Relaxed crystal structures

V2SnC (P63/mmc), relaxed in PBE:
{"group": "P6_3/mmc", "cell": {"a": 3.125, "c": 12.947}, "sites": [["V", "4f", "1/3", "2/3", 0.0754], ["Sn", "2d", "1/3", "2/3", 0.75], ["C", "2a", 0, 0, 0]]}

V6SnSi (Pm-3), relaxed in PBE:
{"group": "Pm-3", "cell": {"a": 4.836}, "sites": [["V", "6f", 0.2337, 0, 0.5], ["Si", "1a", 0, 0, 0], ["Sn", "1b", 0.5, 0.5, 0.5]]}

V4SnC3 (P63/mmc), relaxed in PBE:
{"group": "P6_3/mmc", "cell": {"a": 2.993, "c": 23.04}, "sites": [["V", "4f", "1/3", "2/3", 0.0528], ["V", "4e", 0, 0, 0.1492], ["Sn", "2c", "1/3", "2/3", 0.25], ["C", "2a", 0, 0, 0], ["C", "4f", "2/3", "1/3", 0.105]]}

V5SnB2 (I4/mcm), relaxed in PBE:
{"group": "I4/mcm", "cell": {"a": 5.905, "c": 11.586}, "sites": [["V", "4c", 0, 0, 0], ["V", "16l", 0.1676, 0.6676, 0.1223], ["Sn", "4a", 0, 0, 0.25], ["B", "8h", 0.3818, 0.8818, 0]]}

V4Cr3Sn (Im-3m), relaxed in PBE:
{"group": "Im-3m", "cell": {"a": 6.017}, "sites": [["V", "8c", 0.25, 0.25, 0.25], ["Cr", "6b", 0, 0.5, 0.5], ["Sn", "2a", 0, 0, 0]]}

V4Mo3Sn (Im-3m), relaxed in PBE:
{"group": "Im-3m", "cell": {"a": 6.226}, "sites": [["V", "8c", 0.25, 0.25, 0.25], ["Mo", "6b", 0, 0.5, 0.5], ["Sn", "2a", 0, 0, 0]]}

V5SnC3 (Pmn21), relaxed in PBE:
{"group": "Pmn2_1", "cell": {"a": 2.995, "b": 13.513, "c": 5.185}, "sites": [["V", "2a", 0, 0.0009, 0], ["V", "2a", 0, 0.1692, 0.6721], ["V", "2a", 0, 0.8312, 0.6975], ["V", "2a", 0, 0.3323, 0.3481], ["V", "2a", 0, 0.6722, 0.3537], ["Sn", "2a", 0, 0.4998, 0.6837], ["C", "2a", 0, 0.0763, 0.3446], ["C", "2a", 0, 0.252, 0.0148], ["C", "2a", 0, 0.7462, 0.019]]}

TaV4SnC3 (Pmn21), relaxed in PBE:
{"group": "Pmn2_1", "cell": {"a": 3.039, "b": 13.677, "c": 5.287}, "sites": [["Ta", "2a", 0, 0.0011, 0], ["V", "2a", 0, 0.1771, 0.6657], ["V", "2a", 0, 0.8233, 0.6955], ["V", "2a", 0, 0.3359, 0.3437], ["V", "2a", 0, 0.6694, 0.3509], ["Sn", "2a", 0, 0.4997, 0.6796], ["C", "2a", 0, 0.0894, 0.3415], ["C", "2a", 0, 0.2582, 0.0102], ["C", "2a", 0, 0.7398, 0.0162]]}

V5SnC3H (Pmn21), relaxed in PBE:
{"group": "Pmn2_1", "cell": {"a": 2.994, "b": 13.615, "c": 5.17}, "sites": [["V", "2a", 0, -0.0015, 0], ["V", "2a", 0, 0.1704, 0.6669], ["V", "2a", 0, 0.831, 0.6845], ["V", "2a", 0, 0.3326, 0.3395], ["V", "2a", 0, 0.6706, 0.3441], ["Sn", "2a", 0, 0.5, 0.675], ["C", "2a", 0, 0.08, 0.3389], ["C", "2a", 0, 0.255, 0.0071], ["C", "2a", 0, 0.7449, 0.0089], ["H", "2a", 0, 0.908, 0.3368]]}

V2CH (R-3m), relaxed in PBE:
{"group": "R-3m", "cell": {"a": 2.902, "c": 13.939}, "sites": [["V", "6c", 0, 0, 0.253], ["C", "3a", 0, 0, 0], ["H", "3b", 0, 0, 0.5]]}

V3Mo3SnSi (R3), relaxed in PBE:
{"group": "R3", "cell": {"a": 6.966, "c": 8.509}, "sites": [["V", "9b", 0.9962, 0.7444, 0.2467], ["Mo", "9b", 0.3413, 0.9186, 0.4195], ["Si", "3a", 0, 0, 0.0063], ["Sn", "3a", 0, 0, 0.4912]]}

V5Mo3CrSn (Cm), relaxed in PBE:
{"group": "Cm", "cell": {"a": 13.139, "b": 4.318, "c": 5.363, "beta": 106.46}, "sites": [["Sn", "2a", 0, 0, 0], ["Cr", "2a", 0.8028, 0, 0.2038], ["Mo", "2a", 0.5998, 0, 0.3867], ["Mo", "2a", 0.4015, 0, 0.6096], ["Mo", "2a", 0.2, 0, 0.8011], ["V", "2a", -0.0021, 0, 0.4969], ["V", "2a", 0.7942, 0, 0.6882], ["V", "2a", 0.6115, 0, 0.8919], ["V", "2a", 0.3904, 0, 0.1166], ["V", "2a", 0.2085, 0, 0.3083]]}

V4Mo3Cr2Sn (Cm), relaxed in PBE:
{"group": "Cm", "cell": {"a": 13.084, "b": 4.311, "c": 5.339, "beta": 106.64}, "sites": [["Sn", "2a", 0, 0, 0], ["Cr", "2a", 0.8001, 0, 0.202], ["Mo", "2a", 0.6001, 0, 0.3867], ["Mo", "2a", 0.3983, 0, 0.6047], ["Mo", "2a", 0.1987, 0, 0.8017], ["V", "2a", 0.9951, 0, 0.4948], ["V", "2a", 0.7927, 0, 0.6889], ["V", "2a", 0.6106, 0, 0.8924], ["V", "2a", 0.3896, 0, 0.1144], ["Cr", "2a", 0.2066, 0, 0.3078]]}

V5Mo3MnSn (Cm), relaxed in PBE:
{"group": "Cm", "cell": {"a": 13.159, "b": 4.301, "c": 5.343, "beta": 106.59}, "sites": [["Sn", "2a", 0, 0, 0], ["Mn", "2a", 0.8022, 0, 0.2051], ["Mo", "2a", 0.5992, 0, 0.387], ["Mo", "2a", 0.4002, 0, 0.6097], ["Mo", "2a", 0.1997, 0, 0.8037], ["V", "2a", 0.9972, 0, 0.4966], ["V", "2a", 0.7941, 0, 0.6903], ["V", "2a", 0.6114, 0, 0.894], ["V", "2a", 0.3891, 0, 0.1157], ["V", "2a", 0.2076, 0, 0.3106]]}
